Relaxed surfaces of C9Zr12Bi6Au4 (P-31m)

Miller indices refer to the conventional cell with roughly a = 5.9 Å, c = 18.8 Å. A slab's termination, or an adsorbate's site, needn't be the most stable one. Unless it was free, the lattice is the bulk crystal's, which may come from another functional.

A (0001) slab with OH added as an adsorbate (Au4Bi6C9HOZr12), relaxed in r2SCAN with the first 25 atoms held:
33
Lattice="5.8047 0 0 -2.9024 5.027 0 0 0 31.379" pbc="T T F"
Au 0 0 6.332
Au 2.895 0 6.353
Au -1.448 2.507 6.353
Au 1.455 2.52 6.353
Bi 3.867 0 9.592
Bi 0.969 1.678 9.592
Bi -1.933 3.349 9.592
Zr 0 0 12.17
Zr 2.902 1.676 12.17
Zr 0 3.351 12.17
C 1.935 0 13.334
C -0.967 1.675 13.334
C 1.935 3.352 13.334
Zr 3.87 0 14.799
Zr 0.967 1.676 14.799
Zr -1.935 3.351 14.799
C 0 0 16.11
C 2.902 1.676 16.11
C 0 3.351 16.11
Zr 1.935 0 17.422
Zr -0.967 1.676 17.422
Zr 1.935 3.351 17.422
C 3.87 0 18.886
C 0.967 1.675 18.886
C -1.935 3.352 18.886
Zr 2.912 1.682 20.04
Zr -2.893 5.02 20.04
Zr -0.007 3.351 20.061
Bi 1.832 3.351 22.565
Bi 1.921 0.055 22.745
Bi 4.823 1.622 22.747
O -1.705 3.353 24.327
H -1.158 3.353 25.126

A (0001) slab with OH added as an adsorbate (Au4Bi6C9HOZr12), relaxed in r2SCAN with the first 25 atoms held:
33
Lattice="5.8047 0 0 -2.9024 5.027 0 0 0 31.379" pbc="T T F"
Au 0 0 6.332
Au 2.895 0 6.353
Au -1.448 2.507 6.353
Au 1.455 2.52 6.353
Bi 3.867 0 9.592
Bi 0.969 1.678 9.592
Bi -1.933 3.349 9.592
Zr 0 0 12.17
Zr 2.902 1.676 12.17
Zr 0 3.351 12.17
C 1.935 0 13.334
C -0.967 1.675 13.334
C 1.935 3.352 13.334
Zr 3.87 0 14.799
Zr 0.967 1.676 14.799
Zr -1.935 3.351 14.799
C 0 0 16.11
C 2.902 1.676 16.11
C 0 3.351 16.11
Zr 1.935 0 17.422
Zr -0.967 1.676 17.422
Zr 1.935 3.351 17.422
C 3.87 0 18.886
C 0.967 1.675 18.886
C -1.935 3.352 18.886
Zr 0 0 20.019
Zr 2.902 1.676 20.019
Zr 0 3.351 20.113
Bi 1.896 0.067 22.684
Bi 4.798 1.609 22.684
Bi 2.013 3.351 22.684
O 0 3.351 24.291
H 0 3.351 25.259

A (0001) slab with H2O added as an adsorbate (Au4Bi6C9H2OZr12), relaxed in r2SCAN with the first 24 atoms held:
34
Lattice="5.8047 0 0 -2.9024 5.027 0 0 0 31.379" pbc="T T F"
Bi 1.935 0 6.29
Bi -0.967 1.675 6.29
Bi 1.935 3.352 6.29
Zr 0 0 8.827
Zr 2.902 1.676 8.827
Zr 0 3.351 8.827
C 3.87 0 9.993
C 0.967 1.675 9.993
C -1.935 3.352 9.993
Zr 1.935 0 11.457
Zr -0.967 1.676 11.457
Zr 1.935 3.351 11.457
C 0 0 12.769
C 2.902 1.676 12.769
C 0 3.351 12.769
Zr 3.87 0 14.08
Zr 0.967 1.676 14.08
Zr -1.935 3.351 14.08
C 1.935 0 15.545
C -0.967 1.675 15.545
C 1.935 3.352 15.545
Zr 0 0 16.709
Zr 2.902 1.676 16.709
Zr 0 3.351 16.709
Bi 3.874 0.002 19.308
Bi 0.97 1.679 19.29
Bi -1.932 3.35 19.285
Au 2.175 0.122 22.515
Au 0.729 2.64 22.514
Au 3.63 2.631 22.506
Au 5.093 0.121 22.552
H 3.766 0.949 25.182
O 4.404 0.277 25.446
H 0.986 4.492 25.468

A (0001) slab with H2O added as an adsorbate (Au4Bi6C9H2OZr12), relaxed in r2SCAN with the first 25 atoms held:
34
Lattice="5.8047 0 0 -2.9024 5.027 0 0 0 31.379" pbc="T T F"
Au 0 0 6.332
Au 2.895 0 6.353
Au -1.448 2.507 6.353
Au 1.455 2.52 6.353
Bi 3.867 0 9.592
Bi 0.969 1.678 9.592
Bi -1.933 3.349 9.592
Zr 0 0 12.17
Zr 2.902 1.676 12.17
Zr 0 3.351 12.17
C 1.935 0 13.334
C -0.967 1.675 13.334
C 1.935 3.352 13.334
Zr 3.87 0 14.799
Zr 0.967 1.676 14.799
Zr -1.935 3.351 14.799
C 0 0 16.11
C 2.902 1.676 16.11
C 0 3.351 16.11
Zr 1.935 0 17.422
Zr -0.967 1.676 17.422
Zr 1.935 3.351 17.422
C 3.87 0 18.886
C 0.967 1.675 18.886
C -1.935 3.352 18.886
Zr 0.001 0.001 20.057
Zr 2.903 1.674 20.055
Zr -0.002 3.351 20.055
Bi 1.936 0 22.594
Bi -0.969 1.677 22.591
Bi 1.937 3.357 22.573
H 1.417 2.382 25.484
O 1.062 1.66 26.012
H 0.328 2.055 26.489
